Relaxed surfaces of As2Ge2ClS6F (P-1)

Miller indices refer to the conventional cell with roughly a = 6.0 Å, b = 6.0 Å, c = 18.2 Å, alpha = 88.8°, beta = 86.7°, gamma = 120.0°. A slab's termination, or an adsorbate's site, needn't be the most stable one. Unless it was free, the lattice is the bulk crystal's, which may come from another functional.

A (001) slab (4 As, 2 Cl, 2 F, 4 Ge and 12 S atoms), relaxed in r2SCAN+rVV10 with the first 12 atoms held:
24
Lattice="6.0036 0 0 2.9221 5.2591 0 0 0 31.4782" pbc="T T F"
S 5.268 1.436 12.931
S 2.283 3.401 13.032
S 5.13 5.039 13.383
Ge 3.277 1.637 13.853
As 3.056 5.127 14.293
F 3.57 1.788 15.574
F 6.886 2.133 15.904
As 4.319 4.054 17.185
Ge 7.179 2.284 17.625
S 8.249 4.141 18.096
S 2.17 0.521 18.446
S 5.189 2.485 18.548
Cl 6.643 2.965 6.819
As 3.81 4.971 8.564
Ge 6.737 3.167 8.97
S 7.792 4.997 9.596
S 4.713 3.338 9.849
S 1.694 1.397 9.865
S 5.744 0.583 21.63
S 2.759 2.524 21.613
S 5.587 4.184 21.883
Ge 3.719 0.754 22.508
As 3.565 4.21 22.914
Cl 3.813 0.956 24.659

A (001) slab (4 As, 2 Cl, 2 F, 4 Ge and 12 S atoms), relaxed in r2SCAN+rVV10 with the first 12 atoms held:
24
Lattice="6.0036 0 0 2.9221 5.2591 0 0 0 31.3352" pbc="T T F"
S 5.904 0.594 12.559
S 2.921 2.537 12.559
S 5.73 4.228 12.729
Ge 3.882 0.756 13.424
As 3.753 4.226 13.814
Cl 3.979 0.878 15.574
Cl 6.988 2.598 15.761
As 4.132 4.509 17.521
Ge 7.085 2.72 17.911
S 8.158 4.507 18.607
S 2.043 0.939 18.776
S 5.062 2.882 18.777
F 7.166 2.195 6.801
As 4.306 4.173 8.074
Ge 7.237 2.365 8.53
S 8.285 4.206 9.109
S 5.192 2.517 9.345
S 2.206 0.588 9.381
S 5.775 0.959 21.99
S 2.757 2.887 21.954
S 5.604 4.528 22.226
Ge 3.73 1.111 22.806
As 3.58 4.562 23.261
F 3.801 1.28 24.534

A (001) slab (8 As, 4 Cl, 4 F, 8 Ge and 24 S atoms), relaxed in r2SCAN+rVV10 with the first 26 atoms held:
48
Lattice="6.0036 0 0 2.9221 5.2591 0 0 0 49.2442" pbc="T T F"
F 3.57 1.788 15.574
F 6.886 2.133 15.904
As 4.319 4.054 17.185
Ge 7.179 2.284 17.625
S 8.249 4.141 18.096
S 2.17 0.521 18.446
S 5.189 2.485 18.548
S 5.904 0.594 21.513
S 2.921 2.537 21.513
S 5.73 4.228 21.683
Ge 3.882 0.756 22.379
As 3.753 4.226 22.769
Cl 3.979 0.878 24.528
Cl 6.988 2.598 24.716
As 4.132 4.509 26.475
Ge 7.085 2.72 26.865
S 8.158 4.507 27.561
S 2.043 0.939 27.731
S 5.062 2.882 27.731
S 5.778 0.99 30.696
S 2.793 2.955 30.798
S 5.64 4.594 31.149
Ge 3.787 1.192 31.619
As 3.566 4.681 32.059
F 4.08 1.342 33.34
F 1.393 1.687 33.67
Cl 2.093 3.311 6.876
As 5.2 5.198 8.603
Ge 2.157 3.422 9.035
S 3.238 5.213 9.731
S 3.126 1.626 9.87
S 6.128 3.577 9.887
S 5.24 1.434 12.907
S 2.246 3.406 13.033
S 5.102 5.036 13.388
Ge 3.252 1.641 13.848
As 3.02 5.139 14.304
As 4.866 3.596 34.94
Ge 1.711 1.834 35.397
S 2.783 3.699 35.856
S 2.717 0.069 36.211
S 5.727 2.042 36.337
S 1.837 1.85 39.374
S 7.761 5.158 39.358
S 4.648 3.522 39.513
Ge 2.806 0.054 40.209
As 2.685 3.537 40.641
Cl 2.87 0.165 42.368
